Relaxed structures from a DFT study of C at the Σ7 (111) twist grain boundary in fcc Cu

They can include metastable forms and reference structures, such as a clean host or a free molecule. Learned potentials proposed many of the starting structures, and made any amorphous part.

A periodic cell (CCu273), relaxed in r2SCAN with the first 42 atoms held:
274
Lattice="10.0342 5.7932 0 -10.0342 5.7932 0 0.9193 1.8469 27.0566" pbc="T T T"
Cu -2.649 2.04 0.041
Cu -4.966 2.892 0.038
Cu 1.723 2.892 0.038
Cu -0.711 3.716 0.015
Cu 5.978 3.716 0.015
Cu -7.898 6.226 0.034
Cu -1.209 6.226 0.034
Cu 5.481 6.226 0.034
Cu -5.994 7.833 0.041
Cu 0.696 7.833 0.041
Cu -1.621 8.685 0.038
Cu 2.634 9.509 0.015
Cu -0.296 1.278 0.087
Cu -3.052 4.601 0.088
Cu 3.637 4.601 0.088
Cu -5.489 5.315 0.107
Cu 1.201 5.315 0.107
Cu 7.89 5.315 0.107
Cu -3.64 7.071 0.087
Cu 3.049 7.071 0.087
Cu 0.293 10.394 0.088
Cu 1.228 2.668 24.914
Cu -2.705 5.989 24.91
Cu 3.984 5.988 24.91
Cu -4.551 7.746 24.891
Cu 2.138 7.746 24.891
Cu 8.828 7.746 24.891
Cu -2.117 8.461 24.914
Cu 4.572 8.461 24.914
Cu 0.64 11.782 24.91
Cu 3.565 3.552 24.982
Cu -0.69 4.374 24.962
Cu -5.063 5.232 24.956
Cu 1.626 5.232 24.956
Cu -6.964 6.836 24.963
Cu -0.274 6.836 24.963
Cu 6.415 6.836 24.963
Cu 0.22 9.345 24.982
Cu 6.91 9.345 24.982
Cu -4.034 10.167 24.962
Cu 2.655 10.167 24.962
Cu -1.718 11.024 24.956
Cu 2.633 1.788 2.116
Cu 0.251 2.634 2.109
Cu -2.139 3.438 2.107
Cu 4.551 3.436 2.106
Cu -4.522 4.268 2.132
Cu 2.169 4.267 2.132
Cu -6.94 5.1 2.113
Cu -0.25 5.1 2.112
Cu 6.44 5.1 2.113
Cu -9.316 5.945 2.128
Cu -2.626 5.945 2.13
Cu 4.064 5.946 2.126
Cu -5.021 6.753 2.131
Cu 1.666 6.752 2.129
Cu 8.357 6.754 2.129
Cu -0.713 7.582 2.118
Cu 5.978 7.582 2.116
Cu -3.094 8.428 2.109
Cu 3.594 8.428 2.109
Cu 1.205 9.231 2.105
Cu -1.177 10.061 2.133
Cu 1.201 1.52 4.178
Cu -1.187 2.346 4.176
Cu -3.575 3.168 4.179
Cu 3.116 3.165 4.178
Cu -5.97 4.002 4.179
Cu 0.721 4.001 4.179
Cu -1.671 4.825 4.178
Cu 5.018 4.824 4.172
Cu -4.057 5.653 4.188
Cu 2.632 5.654 4.181
Cu 9.321 5.656 4.184
Cu -6.448 6.478 4.181
Cu 0.239 6.478 4.18
Cu 6.93 6.481 4.178
Cu -2.146 7.314 4.181
Cu 4.544 7.315 4.175
Cu -4.531 8.136 4.177
Cu 2.155 8.137 4.173
Cu -0.231 8.96 4.18
Cu -2.623 9.795 4.18
Cu 1.672 10.617 4.175
Cu -0.234 1.245 6.238
Cu -2.623 2.069 6.239
Cu 1.677 2.894 6.239
Cu -0.715 3.726 6.243
Cu -3.103 4.549 6.243
Cu 3.585 4.547 6.232
Cu -5.492 5.377 6.247
Cu 1.197 5.378 6.24
Cu 7.885 5.381 6.24
Cu -7.882 6.202 6.236
Cu -1.193 6.206 6.242
Cu 5.497 6.207 6.23
Cu -3.581 7.034 6.243
Cu 3.107 7.036 6.231
Cu -5.969 7.857 6.24
Cu 0.717 7.86 6.239
Cu -1.671 8.689 6.245
Cu 5.019 8.69 6.237
Cu -4.06 9.517 6.237
Cu 2.626 9.516 6.235
Cu 0.236 10.344 6.237
Cu 0.241 2.626 8.302
Cu -2.149 3.449 8.309
Cu 4.535 3.442 8.296
Cu -4.538 4.268 8.307
Cu 2.151 4.268 8.296
Cu -6.927 5.099 8.3
Cu -0.234 5.107 8.307
Cu 6.454 5.107 8.295
Cu -2.628 5.929 8.3
Cu 4.061 5.929 8.279
Cu -5.014 6.756 8.31
Cu 1.672 6.763 8.293
Cu 8.371 6.765 8.3
Cu -7.405 7.576 8.299
Cu -0.718 7.584 8.308
Cu 5.978 7.585 8.292
Cu -3.113 8.417 8.306
Cu 3.577 8.416 8.291
Cu 1.183 9.247 8.295
Cu -1.2 10.069 8.303
Cu 0.716 11.725 8.292
Cu 5.023 4.821 10.33
Cu 2.62 5.648 10.326
Cu 4.538 7.319 10.322
Cu 1.183 1.519 10.352
Cu -1.189 2.359 10.376
Cu 3.094 3.143 10.363
Cu -3.581 3.154 10.377
Cu 0.721 4.003 10.369
Cu -1.66 4.835 10.36
Cu -4.059 5.635 10.361
Cu -6.437 6.471 10.37
Cu 0.253 6.495 10.374
Cu 6.96 6.487 10.357
Cu -2.166 7.317 10.358
Cu -4.555 8.14 10.378
Cu 2.125 8.168 10.35
Cu -0.259 8.962 10.373
Cu -2.634 9.798 10.369
Cu 4.059 9.79 10.365
Cu 1.675 10.632 10.352
Cu -0.712 11.438 10.354
Cu 5.563 6.251 12.342
Cu 3.024 7.073 12.326
Cu -3.041 4.515 12.409
Cu 3.592 4.474 12.359
Cu 1.171 5.362 12.444
Cu -7.887 6.266 12.389
Cu -1.202 6.27 12.393
Cu -3.635 6.978 12.404
Cu 9.753 6.986 12.401
Cu 4.998 8.723 12.439
Cu -4.028 9.501 12.44
Cu 2.645 9.564 12.448
Cu 0.296 10.316 12.403
Cu 1.618 2.89 12.456
Cu -0.696 3.747 12.452
Cu 7.917 5.348 12.459
Cu -5.479 5.356 12.457
Cu -5.978 7.85 12.473
Cu 0.694 7.879 12.473
Cu 7.424 7.87 12.475
Cu -1.717 8.691 12.456
C 4.052 5.96 13.524
Cu 0.27 1.613 14.65
Cu 2.626 2.356 14.6
Cu -1.734 3.237 14.591
Cu 0.676 4.047 14.576
Cu -3.658 4.945 14.639
Cu -5.503 6.567 14.592
Cu 1.148 6.561 14.606
Cu 7.895 6.576 14.595
Cu -3.066 7.413 14.644
Cu -0.713 8.173 14.598
Cu 5.989 8.214 14.612
Cu -5.056 8.996 14.608
Cu 1.601 9.036 14.588
Cu -2.629 9.848 14.575
Cu 4.037 9.869 14.574
Cu -0.306 10.729 14.644
Cu 3.004 4.851 14.712
Cu -1.231 5.655 14.657
Cu 5.544 5.674 14.722
Cu 3.573 7.449 14.683
Cu 2.116 11.451 14.658
Cu -0.28 2.971 16.678
Cu 2.106 3.765 16.699
Cu -2.188 4.615 16.693
Cu 4.516 4.612 16.731
Cu 0.231 5.437 16.677
Cu 6.943 5.445 16.699
Cu -6.459 5.46 16.678
Cu -4.08 6.296 16.687
Cu 2.602 6.283 16.719
Cu 9.304 6.286 16.696
Cu -8.379 7.094 16.7
Cu -1.681 7.098 16.692
Cu 5.002 7.113 16.723
Cu -5.996 7.936 16.686
Cu 0.703 7.929 16.681
Cu 7.382 7.927 16.683
Cu -3.604 8.78 16.673
Cu 3.075 8.788 16.681
Cu -1.209 9.573 16.676
Cu 5.46 9.586 16.672
Cu 1.162 10.411 16.698
Cu -3.132 3.521 18.748
Cu -0.739 4.352 18.745
Cu -5.034 5.184 18.743
Cu -0.255 6.831 18.747
Cu -4.559 7.669 18.745
Cu 8.813 7.661 18.75
Cu -2.17 8.491 18.742
Cu 1.163 2.692 18.755
Cu 3.557 3.521 18.765
Cu 5.958 4.352 18.762
Cu 1.652 5.177 18.759
Cu -2.648 6.008 18.752
Cu 4.042 6.008 18.774
Cu -6.948 6.838 18.753
Cu 6.433 6.831 18.761
Cu 2.132 7.67 18.754
Cu 4.515 8.497 18.755
Cu 0.221 9.313 18.753
Cu 2.61 10.154 18.751
Cu -1.681 10.968 18.756
Cu 0.697 11.799 18.76
Cu -1.696 3.252 20.812
Cu 0.697 4.085 20.814
Cu -3.603 4.91 20.815
Cu 3.086 4.909 20.828
Cu -1.216 5.733 20.813
Cu 5.475 5.732 20.825
Cu -5.518 6.569 20.809
Cu 1.17 6.569 20.814
Cu 7.86 6.565 20.815
Cu -3.127 7.394 20.806
Cu 3.562 7.396 20.817
Cu 10.247 7.391 20.812
Cu -7.435 8.222 20.821
Cu -0.742 8.22 20.813
Cu 5.948 8.221 20.819
Cu -5.039 9.045 20.819
Cu 1.653 9.048 20.817
Cu -2.643 9.877 20.816
Cu 4.045 9.883 20.813
Cu -0.255 10.7 20.822
Cu 2.129 11.53 20.817
Cu -0.247 2.994 22.864
Cu 2.135 3.824 22.893
Cu -2.164 4.627 22.886
Cu 4.526 4.625 22.891
Cu 0.217 5.472 22.878
Cu 6.908 5.471 22.881
Cu -4.091 6.302 22.864
Cu 2.597 6.302 22.869
Cu -8.386 7.111 22.871
Cu -1.695 7.11 22.868
Cu 4.995 7.11 22.873
Cu -6.01 7.954 22.883
Cu 0.68 7.955 22.882
Cu 7.371 7.954 22.883
Cu -3.59 8.786 22.865
Cu 3.1 8.788 22.867
Cu -1.208 9.616 22.89
Cu 5.481 9.618 22.89
Cu 1.183 10.42 22.889
Cu 3.563 11.266 22.879
Cu -0.747 12.093 22.867

A periodic cell (CCu273), relaxed in r2SCAN with the first 42 atoms held:
274
Lattice="10.0342 5.7932 0 -10.0342 5.7932 0 0.9193 1.8469 27.0566" pbc="T T T"
Cu -2.649 2.04 0.041
Cu -4.966 2.892 0.038
Cu 1.723 2.892 0.038
Cu -0.711 3.716 0.015
Cu 5.978 3.716 0.015
Cu -7.898 6.226 0.034
Cu -1.209 6.226 0.034
Cu 5.481 6.226 0.034
Cu -5.994 7.833 0.041
Cu 0.696 7.833 0.041
Cu -1.621 8.685 0.038
Cu 2.634 9.509 0.015
Cu -0.296 1.278 0.087
Cu -3.052 4.601 0.088
Cu 3.637 4.601 0.088
Cu -5.489 5.315 0.107
Cu 1.201 5.315 0.107
Cu 7.89 5.315 0.107
Cu -3.64 7.071 0.087
Cu 3.049 7.071 0.087
Cu 0.293 10.394 0.088
Cu 1.228 2.668 24.914
Cu -2.705 5.989 24.91
Cu 3.984 5.988 24.91
Cu -4.551 7.746 24.891
Cu 2.138 7.746 24.891
Cu 8.828 7.746 24.891
Cu -2.117 8.461 24.914
Cu 4.572 8.461 24.914
Cu 0.64 11.782 24.91
Cu 3.565 3.552 24.982
Cu -0.69 4.374 24.962
Cu -5.063 5.232 24.956
Cu 1.626 5.232 24.956
Cu -6.964 6.836 24.963
Cu -0.274 6.836 24.963
Cu 6.415 6.836 24.963
Cu 0.22 9.345 24.982
Cu 6.91 9.345 24.982
Cu -4.034 10.167 24.962
Cu 2.655 10.167 24.962
Cu -1.718 11.024 24.956
Cu 2.65 1.777 2.115
Cu 0.268 2.624 2.108
Cu -2.122 3.427 2.104
Cu 4.568 3.425 2.103
Cu -4.506 4.256 2.13
Cu 2.185 4.256 2.131
Cu -6.926 5.087 2.112
Cu -0.234 5.089 2.114
Cu 6.456 5.086 2.112
Cu -9.3 5.933 2.128
Cu -2.61 5.933 2.129
Cu 4.08 5.933 2.126
Cu -5.005 6.74 2.131
Cu 1.683 6.741 2.132
Cu 8.374 6.741 2.13
Cu -0.695 7.57 2.119
Cu 5.994 7.57 2.115
Cu -3.077 8.415 2.109
Cu 3.611 8.416 2.108
Cu 1.221 9.218 2.106
Cu -1.161 10.049 2.132
Cu 1.233 1.499 4.175
Cu -1.154 2.323 4.174
Cu -3.543 3.145 4.175
Cu 3.148 3.143 4.178
Cu -5.939 3.978 4.175
Cu 0.754 3.981 4.178
Cu -1.639 4.803 4.177
Cu 5.05 4.8 4.171
Cu -4.026 5.63 4.187
Cu 2.664 5.63 4.185
Cu 9.354 5.631 4.184
Cu -6.419 6.453 4.178
Cu 0.271 6.456 4.185
Cu 6.961 6.455 4.176
Cu -2.114 7.29 4.182
Cu 4.574 7.291 4.175
Cu -4.499 8.112 4.175
Cu 2.187 8.114 4.176
Cu -0.199 8.937 4.183
Cu -2.591 9.77 4.179
Cu 1.703 10.594 4.177
Cu -0.184 1.21 6.232
Cu -2.575 2.034 6.231
Cu 1.724 2.863 6.237
Cu -0.664 3.694 6.238
Cu -3.057 4.514 6.239
Cu 3.632 4.512 6.236
Cu -5.448 5.342 6.24
Cu 1.245 5.346 6.247
Cu 7.935 5.344 6.238
Cu -7.837 6.171 6.234
Cu -1.147 6.171 6.244
Cu 5.542 6.17 6.227
Cu -3.534 6.999 6.244
Cu 3.154 7 6.237
Cu -5.922 7.818 6.235
Cu 0.766 7.825 6.246
Cu -1.623 8.653 6.246
Cu 5.065 8.655 6.231
Cu -4.014 9.48 6.233
Cu 2.673 9.482 6.238
Cu 0.285 10.308 6.244
Cu 0.303 2.582 8.299
Cu -2.081 3.406 8.295
Cu 4.596 3.385 8.288
Cu -4.48 4.224 8.294
Cu 2.214 4.228 8.306
Cu -6.87 5.061 8.296
Cu -0.171 5.065 8.308
Cu 6.514 5.057 8.283
Cu -2.568 5.882 8.302
Cu 4.121 5.879 8.284
Cu -4.953 6.703 8.305
Cu 1.741 6.715 8.31
Cu 8.44 6.718 8.286
Cu -7.345 7.537 8.297
Cu -0.653 7.539 8.31
Cu 6.041 7.54 8.279
Cu -3.05 8.37 8.307
Cu 3.639 8.372 8.295
Cu 1.25 9.194 8.309
Cu -1.138 10.021 8.31
Cu 0.779 11.68 8.295
Cu -3.494 3.112 10.345
Cu 5.089 4.732 10.312
Cu 7.047 6.427 10.317
Cu 4.616 7.253 10.31
Cu 1.26 1.471 10.351
Cu -1.115 2.3 10.367
Cu 3.169 3.098 10.37
Cu 0.791 3.955 10.369
Cu -1.582 4.78 10.363
Cu -3.986 5.571 10.364
Cu 2.71 5.588 10.367
Cu -6.367 6.429 10.363
Cu 0.339 6.439 10.375
Cu -2.084 7.258 10.357
Cu -4.475 8.064 10.375
Cu 2.222 8.093 10.384
Cu -0.175 8.904 10.384
Cu -2.566 9.744 10.375
Cu 4.128 9.752 10.351
Cu 1.747 10.571 10.357
Cu -0.633 11.379 10.355
Cu 5.671 6.061 12.262
Cu 1.692 2.849 12.443
Cu -0.621 3.669 12.45
Cu 3.71 4.421 12.418
Cu -2.953 4.464 12.427
Cu -7.788 6.207 12.38
Cu -1.08 6.196 12.385
Cu -3.523 6.898 12.4
Cu 3.163 6.928 12.415
Cu 9.852 6.915 12.398
Cu 7.511 7.807 12.446
Cu -1.641 8.626 12.44
Cu 5.09 8.701 12.367
Cu -3.959 9.406 12.447
Cu 2.712 9.502 12.446
Cu 0.381 10.251 12.428
Cu -5.401 5.326 12.466
Cu 1.298 5.306 12.467
Cu 8.022 5.284 12.464
Cu -5.904 7.807 12.471
Cu 0.795 7.819 12.478
C 4.779 7.176 13.521
Cu 0.196 1.686 14.649
Cu 2.583 2.423 14.611
Cu -1.786 3.292 14.582
Cu 0.626 4.103 14.576
Cu -3.727 4.998 14.615
Cu 2.94 4.954 14.632
Cu -5.579 6.6 14.601
Cu 1.065 6.58 14.603
Cu 7.832 6.606 14.601
Cu -3.159 7.484 14.646
Cu -0.775 8.217 14.614
Cu -5.142 9.079 14.583
Cu 1.514 9.109 14.584
Cu -2.709 9.903 14.572
Cu 3.952 9.931 14.6
Cu -0.379 10.786 14.615
Cu -1.33 5.718 14.666
Cu 5.39 5.715 14.669
Cu 5.928 8.278 14.655
Cu 2.029 11.523 14.668
Cu 3.383 7.487 14.784
Cu -0.329 3.02 16.681
Cu 2.057 3.824 16.679
Cu -2.258 4.651 16.689
Cu 4.442 4.658 16.695
Cu -6.524 5.505 16.689
Cu 0.15 5.477 16.68
Cu 6.861 5.491 16.679
Cu -4.14 6.341 16.683
Cu 2.521 6.303 16.736
Cu 9.242 6.329 16.688
Cu -8.437 7.149 16.699
Cu -1.747 7.146 16.693
Cu 4.932 7.15 16.741
Cu -6.049 7.977 16.685
Cu 0.647 7.967 16.678
Cu 7.331 7.973 16.688
Cu -3.67 8.828 16.671
Cu 3 8.847 16.734
Cu -1.273 9.623 16.665
Cu 5.402 9.642 16.693
Cu 1.095 10.46 16.698
Cu -0.793 4.382 18.748
Cu 5.905 4.389 18.749
Cu -2.697 6.039 18.748
Cu -0.304 6.865 18.748
Cu -4.606 7.705 18.742
Cu 8.773 7.696 18.749
Cu -2.219 8.528 18.74
Cu 0.172 9.346 18.747
Cu -1.734 11.004 18.744
Cu 1.122 2.73 18.752
Cu -3.179 3.552 18.756
Cu 3.51 3.556 18.754
Cu -5.082 5.223 18.754
Cu 1.595 5.203 18.764
Cu 3.991 6.037 18.771
Cu -6.995 6.874 18.756
Cu 6.387 6.865 18.76
Cu 2.082 7.699 18.767
Cu 4.469 8.532 18.768
Cu 2.556 10.196 18.77
Cu 0.648 11.837 18.757
Cu -1.728 3.273 20.815
Cu 0.66 4.106 20.817
Cu -3.636 4.932 20.817
Cu 3.052 4.931 20.824
Cu -1.25 5.756 20.812
Cu 5.442 5.755 20.821
Cu -5.551 6.596 20.813
Cu 1.136 6.59 20.819
Cu 7.829 6.589 20.814
Cu -3.159 7.416 20.802
Cu 3.529 7.416 20.821
Cu 10.218 7.415 20.811
Cu -7.466 8.247 20.821
Cu -0.775 8.244 20.813
Cu 5.916 8.243 20.826
Cu -5.072 9.07 20.814
Cu 1.617 9.07 20.821
Cu -2.677 9.902 20.809
Cu 4.012 9.907 20.82
Cu -0.289 10.723 20.815
Cu 2.095 11.556 20.824
Cu -0.265 3.004 22.866
Cu 2.117 3.836 22.892
Cu -2.181 4.638 22.885
Cu 4.509 4.637 22.888
Cu 0.199 5.483 22.88
Cu 6.892 5.483 22.88
Cu -4.107 6.314 22.864
Cu 2.581 6.313 22.871
Cu -8.403 7.124 22.873
Cu -1.713 7.122 22.867
Cu 4.978 7.12 22.873
Cu -6.026 7.968 22.886
Cu 0.662 7.966 22.884
Cu 7.355 7.965 22.887
Cu -3.607 8.798 22.86
Cu 3.082 8.8 22.868
Cu -1.226 9.628 22.888
Cu 5.465 9.629 22.893
Cu 1.164 10.432 22.889
Cu 3.547 11.28 22.88
Cu -0.763 12.105 22.865

A periodic cell (CCu273), relaxed in r2SCAN with the first 42 atoms held:
274
Lattice="10.0342 5.7932 0 -10.0342 5.7932 0 0.9193 1.8469 27.0566" pbc="T T T"
Cu -2.649 2.04 0.041
Cu -4.966 2.892 0.038
Cu 1.723 2.892 0.038
Cu -0.711 3.716 0.015
Cu 5.978 3.716 0.015
Cu -7.898 6.226 0.034
Cu -1.209 6.226 0.034
Cu 5.481 6.226 0.034
Cu -5.994 7.833 0.041
Cu 0.696 7.833 0.041
Cu -1.621 8.685 0.038
Cu 2.634 9.509 0.015
Cu -0.296 1.278 0.087
Cu -3.052 4.601 0.088
Cu 3.637 4.601 0.088
Cu -5.489 5.315 0.107
Cu 1.201 5.315 0.107
Cu 7.89 5.315 0.107
Cu -3.64 7.071 0.087
Cu 3.049 7.071 0.087
Cu 0.293 10.394 0.088
Cu 1.228 2.668 24.914
Cu -2.705 5.989 24.91
Cu 3.984 5.988 24.91
Cu -4.551 7.746 24.891
Cu 2.138 7.746 24.891
Cu 8.828 7.746 24.891
Cu -2.117 8.461 24.914
Cu 4.572 8.461 24.914
Cu 0.64 11.782 24.91
Cu 3.565 3.552 24.982
Cu -0.69 4.374 24.962
Cu -5.063 5.232 24.956
Cu 1.626 5.232 24.956
Cu -6.964 6.836 24.963
Cu -0.274 6.836 24.963
Cu 6.415 6.836 24.963
Cu 0.22 9.345 24.982
Cu 6.91 9.345 24.982
Cu -4.034 10.167 24.962
Cu 2.655 10.167 24.962
Cu -1.718 11.024 24.956
Cu 2.617 1.777 2.116
Cu 0.234 2.624 2.11
Cu -2.155 3.426 2.108
Cu 4.535 3.427 2.104
Cu -4.537 4.257 2.134
Cu 2.151 4.256 2.13
Cu -6.955 5.088 2.111
Cu -0.267 5.088 2.112
Cu 6.424 5.09 2.111
Cu -9.332 5.935 2.128
Cu -2.642 5.934 2.13
Cu 4.048 5.935 2.127
Cu -5.037 6.741 2.129
Cu 1.651 6.742 2.128
Cu 8.341 6.743 2.13
Cu -0.729 7.571 2.118
Cu 5.961 7.572 2.118
Cu -3.11 8.416 2.109
Cu 3.578 8.417 2.109
Cu 1.189 9.219 2.104
Cu -1.193 10.052 2.132
Cu 1.168 1.5 4.177
Cu -1.219 2.324 4.179
Cu -3.606 3.147 4.184
Cu 3.084 3.145 4.175
Cu -6 3.978 4.178
Cu 0.688 3.98 4.178
Cu -1.703 4.803 4.178
Cu 4.988 4.805 4.171
Cu -4.087 5.632 4.188
Cu 2.6 5.633 4.179
Cu 9.291 5.635 4.187
Cu -6.479 6.455 4.178
Cu 0.207 6.457 4.178
Cu 6.899 6.459 4.179
Cu -2.177 7.294 4.182
Cu 4.512 7.294 4.178
Cu -4.563 8.115 4.172
Cu 2.123 8.115 4.174
Cu -0.264 8.941 4.178
Cu -2.655 9.775 4.176
Cu 1.641 10.594 4.17
Cu -0.281 1.213 6.244
Cu 1.628 2.863 6.234
Cu -0.762 3.692 6.244
Cu -3.149 4.517 6.247
Cu 3.539 4.518 6.228
Cu -5.538 5.342 6.243
Cu 1.148 5.348 6.236
Cu 7.841 5.349 6.242
Cu -7.93 6.166 6.227
Cu -1.241 6.174 6.241
Cu 5.451 6.175 6.233
Cu -3.628 7.004 6.241
Cu 3.06 7.004 6.234
Cu -6.016 7.825 6.232
Cu 0.667 7.831 6.235
Cu 7.364 7.828 6.245
Cu -1.718 8.66 6.241
Cu 4.973 8.656 6.243
Cu -4.106 9.487 6.231
Cu 2.581 9.483 6.235
Cu 0.193 10.311 6.238
Cu 0.18 2.584 8.308
Cu -2.212 3.402 8.312
Cu 4.476 3.399 8.282
Cu -4.597 4.225 8.309
Cu 2.088 4.23 8.281
Cu -6.987 5.055 8.297
Cu -0.295 5.064 8.306
Cu 6.396 5.066 8.295
Cu -2.69 5.89 8.303
Cu 3.998 5.893 8.281
Cu -5.075 6.709 8.3
Cu 1.601 6.728 8.287
Cu 8.307 6.722 8.31
Cu -7.472 7.525 8.279
Cu -0.786 7.546 8.304
Cu 5.911 7.54 8.305
Cu -3.172 8.378 8.299
Cu 3.518 8.374 8.301
Cu 1.129 9.199 8.299
Cu -1.255 10.026 8.303
Cu 0.656 11.678 8.294
Cu 3.006 3.075 10.308
Cu 4.94 4.775 10.309
Cu 2.526 5.62 10.307
Cu 1.102 1.461 10.351
Cu -1.265 2.303 10.388
Cu -3.662 3.097 10.38
Cu 0.654 3.957 10.373
Cu -1.739 4.778 10.358
Cu -4.132 5.583 10.365
Cu -6.515 6.419 10.36
Cu 0.159 6.448 10.369
Cu 6.869 6.434 10.375
Cu -2.251 7.273 10.361
Cu 4.451 7.265 10.357
Cu -4.627 8.078 10.359
Cu 2.064 8.101 10.372
Cu -0.323 8.904 10.37
Cu -2.699 9.745 10.365
Cu 3.992 9.74 10.366
Cu 1.605 10.567 10.352
Cu -0.786 11.387 10.361
Cu 3.387 4.429 12.252
Cu -0.769 3.699 12.44
Cu -3.145 4.439 12.404
Cu -5.565 5.316 12.448
Cu 1.074 5.335 12.445
Cu -7.988 6.187 12.379
Cu -1.315 6.202 12.381
Cu 5.402 6.205 12.387
Cu -3.718 6.92 12.427
Cu 9.664 6.923 12.429
Cu 2.946 6.958 12.41
Cu -4.102 9.434 12.403
Cu 2.591 9.491 12.442
Cu 0.21 10.235 12.402
Cu 1.517 2.807 12.461
Cu 7.843 5.309 12.452
Cu -6.076 7.783 12.45
Cu 0.631 7.817 12.474
Cu 7.333 7.812 12.479
Cu -1.783 8.627 12.465
Cu 4.899 8.633 12.463
C 4.765 4.746 13.522
Cu 0.343 1.667 14.625
Cu 2.68 2.407 14.602
Cu -1.674 3.289 14.605
Cu 0.763 4.098 14.569
Cu -3.563 5.014 14.645
Cu 3.133 4.987 14.62
Cu -5.439 6.588 14.585
Cu 1.264 6.605 14.582
Cu 7.987 6.629 14.589
Cu -2.992 7.453 14.626
Cu 3.676 7.499 14.632
Cu -0.654 8.237 14.599
Cu 6.044 8.297 14.602
Cu 1.657 9.065 14.6
Cu -2.56 9.9 14.602
Cu 4.093 9.903 14.576
Cu -0.224 10.788 14.647
Cu -1.123 5.717 14.666
Cu -4.982 9.01 14.68
Cu 2.199 11.499 14.671
Cu 5.634 5.853 14.799
Cu -0.211 3.019 16.666
Cu 2.188 3.83 16.663
Cu -2.122 4.662 16.693
Cu 4.579 4.668 16.741
Cu -6.404 5.492 16.688
Cu 0.302 5.483 16.675
Cu 7.015 5.494 16.739
Cu -4.022 6.349 16.686
Cu 2.677 6.332 16.678
Cu 9.368 6.334 16.695
Cu -8.323 7.144 16.695
Cu -1.619 7.141 16.69
Cu 5.055 7.191 16.742
Cu -5.942 7.962 16.7
Cu 0.757 7.966 16.68
Cu 7.434 7.971 16.677
Cu -3.532 8.811 16.705
Cu 3.133 8.823 16.678
Cu -1.151 9.62 16.682
Cu 5.523 9.651 16.674
Cu 1.223 10.449 16.7
Cu 1.214 2.734 18.741
Cu -3.087 3.557 18.747
Cu -0.689 4.387 18.743
Cu -4.989 5.225 18.748
Cu 1.706 5.213 18.742
Cu -2.604 6.044 18.75
Cu -0.208 6.863 18.745
Cu 2.178 7.7 18.744
Cu 8.861 7.699 18.742
Cu 3.603 3.556 18.76
Cu 6.005 4.386 18.774
Cu 4.086 6.048 18.768
Cu -6.907 6.867 18.758
Cu 6.478 6.87 18.772
Cu -4.517 7.703 18.758
Cu -2.118 8.522 18.756
Cu 4.56 8.544 18.763
Cu 0.267 9.345 18.755
Cu 2.653 10.182 18.755
Cu -1.628 11.004 18.769
Cu 0.745 11.833 18.757
Cu -1.663 3.277 20.81
Cu 0.731 4.109 20.808
Cu -3.571 4.934 20.815
Cu 3.117 4.933 20.823
Cu -1.185 5.756 20.811
Cu 5.505 5.757 20.827
Cu -5.49 6.593 20.815
Cu 1.203 6.59 20.808
Cu 7.893 6.59 20.818
Cu -3.096 7.417 20.81
Cu 3.593 7.42 20.813
Cu 10.28 7.416 20.805
Cu -7.403 8.245 20.818
Cu -0.706 8.241 20.818
Cu 5.978 8.247 20.823
Cu -5.009 9.069 20.825
Cu 1.684 9.068 20.818
Cu -2.61 9.901 20.823
Cu 4.076 9.91 20.818
Cu -0.22 10.722 20.827
Cu 2.159 11.55 20.82
Cu -0.23 3.005 22.862
Cu 2.151 3.835 22.892
Cu -2.147 4.639 22.886
Cu 4.542 4.638 22.892
Cu 0.233 5.483 22.875
Cu 6.925 5.484 22.883
Cu -4.075 6.314 22.864
Cu 2.614 6.314 22.866
Cu -8.371 7.123 22.869
Cu -1.679 7.121 22.869
Cu 5.01 7.122 22.874
Cu -5.995 7.966 22.885
Cu 0.698 7.965 22.883
Cu 7.387 7.967 22.882
Cu -3.574 8.798 22.869
Cu 3.117 8.8 22.866
Cu -1.191 9.627 22.893
Cu 5.498 9.63 22.892
Cu 1.2 10.431 22.892
Cu 3.578 11.279 22.882
Cu -0.729 12.106 22.866
